Relaxed surfaces of AgIn (Pnma)

Miller indices refer to the conventional cell with roughly a = 6.1 Å, b = 4.7 Å, c = 6.0 Å. A slab's termination, or an adsorbate's site, needn't be the most stable one. Unless it was free, the lattice is the bulk crystal's, which may come from another functional.

A (100) slab (8 Ag and 8 In atoms), relaxed in RPBE:
16
Lattice="4.7589 0 0 0 6.0321 0 0 0 25.7455" pbc="T T F"
In 3.569 2.206 7.354
Ag 3.569 5.172 8.118
Ag 1.19 0.79 8.546
In 1.19 3.756 8.898
In 3.569 0.835 10.529
Ag 3.569 3.861 10.983
Ag 1.19 2.231 11.61
In 1.19 5.28 12.118
In 3.569 2.263 13.627
Ag 3.569 5.247 14.136
Ag 1.19 0.845 14.762
In 1.19 3.851 15.216
In 3.569 0.74 16.848
Ag 3.569 3.806 17.199
Ag 1.19 2.156 17.628
In 1.19 5.222 18.391

A (100) slab with CO added as an adsorbate (16 Ag, 1 C, 16 In and 1 O atoms), relaxed in RPBE with the first 22 atoms held:
34
Lattice="4.7589 6.0321 0 -4.7589 6.0321 0 0 0 25.7455" pbc="T T F"
In -1.19 2.206 6.104
In -1.19 8.238 6.104
Ag -1.19 5.172 6.868
Ag 3.569 5.172 6.868
Ag -3.569 6.822 7.296
Ag 1.19 6.822 7.296
In 1.19 3.756 7.648
In 1.19 9.788 7.648
In -1.19 6.867 9.279
In 3.569 6.867 9.279
Ag -1.19 3.861 9.733
Ag -1.19 9.893 9.733
Ag 1.19 2.231 10.36
Ag 1.19 8.263 10.36
In -3.569 5.28 10.868
In 1.19 5.28 10.868
In -1.19 2.263 12.377
In -1.19 8.296 12.377
Ag -1.19 5.247 12.886
Ag 3.569 5.247 12.886
Ag -3.569 6.877 13.512
Ag 1.19 6.877 13.512
In 1.19 3.842 13.954
In 1.19 9.874 13.954
In -1.189 6.799 15.589
In 3.57 6.799 15.59
Ag -1.189 3.823 15.947
Ag -1.189 9.855 15.949
Ag 1.19 2.175 16.396
Ag 1.191 8.208 16.396
In -3.567 5.238 17.12
In 1.19 5.237 17.122
C -1.058 7.559 20.963
O -1.14 8.682 21.141

A (100) slab with CO2H added as an adsorbate (16 Ag, 1 C, 1 H, 16 In and 2 O atoms), relaxed in RPBE with the first 22 atoms held:
36
Lattice="4.7589 6.0321 0 -4.7589 6.0321 0 0 0 25.7455" pbc="T T F"
In -1.19 2.206 6.104
In -1.19 8.238 6.104
Ag -1.19 5.172 6.868
Ag 3.569 5.172 6.868
Ag -3.569 6.822 7.296
Ag 1.19 6.822 7.296
In 1.19 3.756 7.648
In 1.19 9.788 7.648
In -1.19 6.867 9.279
In 3.569 6.867 9.279
Ag -1.19 3.861 9.733
Ag -1.19 9.893 9.733
Ag 1.19 2.231 10.36
Ag 1.19 8.263 10.36
In -3.569 5.28 10.868
In 1.19 5.28 10.868
In -1.19 2.263 12.377
In -1.19 8.296 12.377
Ag -1.19 5.247 12.886
Ag 3.569 5.247 12.886
Ag -3.569 6.877 13.512
Ag 1.19 6.877 13.512
In 1.19 9.869 13.949
In 1.19 3.85 13.97
In -1.165 6.736 15.64
In 3.544 6.736 15.64
Ag -1.174 3.778 15.958
Ag -1.205 9.81 15.958
Ag 1.19 2.108 16.356
Ag 1.19 8.176 16.364
In -3.569 5.183 17.141
In 1.19 5.158 17.153
C 1.19 5.038 19.461
O 1.19 6.29 20.031
O 1.19 4.017 20.118
H 1.19 6.161 21.008

A (100) slab with CO2H added as an adsorbate (16 Ag, 1 C, 1 H, 16 In and 2 O atoms), relaxed in RPBE with the first 22 atoms held:
36
Lattice="4.7589 6.0321 0 -4.7589 6.0321 0 0 0 25.7455" pbc="T T F"
In -1.19 2.206 6.104
In -1.19 8.238 6.104
Ag -1.19 5.172 6.868
Ag 3.569 5.172 6.868
Ag -3.569 6.822 7.296
Ag 1.19 6.822 7.296
In 1.19 3.756 7.648
In 1.19 9.788 7.648
In -1.19 6.867 9.279
In 3.569 6.867 9.279
Ag -1.19 3.861 9.733
Ag -1.19 9.893 9.733
Ag 1.19 2.231 10.36
Ag 1.19 8.263 10.36
In -3.569 5.28 10.868
In 1.19 5.28 10.868
In -1.19 2.263 12.377
In -1.19 8.296 12.377
Ag -1.19 5.247 12.886
Ag 3.569 5.247 12.886
Ag -3.569 6.877 13.512
Ag 1.19 6.877 13.512
In 1.19 3.854 13.978
In 1.19 9.865 13.951
In -1.167 6.738 15.635
In 3.546 6.738 15.635
Ag -1.174 3.778 15.947
Ag -1.205 9.81 15.947
Ag 1.19 2.102 16.355
Ag 1.19 8.174 16.378
In -3.569 5.177 17.145
In 1.19 5.175 17.147
C 1.19 4.742 19.445
O 1.19 3.593 19.823
H 1.19 6.614 19.874
O 1.19 5.768 20.358

A (100) slab with CO2H added as an adsorbate (16 Ag, 1 C, 1 H, 16 In and 2 O atoms), relaxed in RPBE with the first 22 atoms held:
36
Lattice="4.7589 6.0321 0 -4.7589 6.0321 0 0 0 25.7455" pbc="T T F"
In -1.19 2.206 6.104
In -1.19 8.238 6.104
Ag -1.19 5.172 6.868
Ag 3.569 5.172 6.868
Ag -3.569 6.822 7.296
Ag 1.19 6.822 7.296
In 1.19 3.756 7.648
In 1.19 9.788 7.648
In -1.19 6.867 9.279
In 3.569 6.867 9.279
Ag -1.19 3.861 9.733
Ag -1.19 9.893 9.733
Ag 1.19 2.231 10.36
Ag 1.19 8.263 10.36
In -3.569 5.28 10.868
In 1.19 5.28 10.868
In -1.19 2.263 12.377
In -1.19 8.296 12.377
Ag -1.19 5.247 12.886
Ag 3.569 5.247 12.886
Ag -3.569 6.877 13.512
Ag 1.19 6.877 13.512
In 1.19 9.855 13.86
In 1.19 3.816 14.079
In -1.313 6.951 15.582
In 3.692 6.951 15.582
Ag -1.21 3.959 15.908
Ag -1.17 9.991 15.908
Ag 1.19 8.251 16.308
Ag 1.19 2.48 16.797
In -3.569 5.198 17.111
In 1.19 5.445 17.105
C 1.19 1.684 18.867
O -3.569 6.507 19.195
O 1.19 2.597 19.877
H 1.19 2.094 20.726
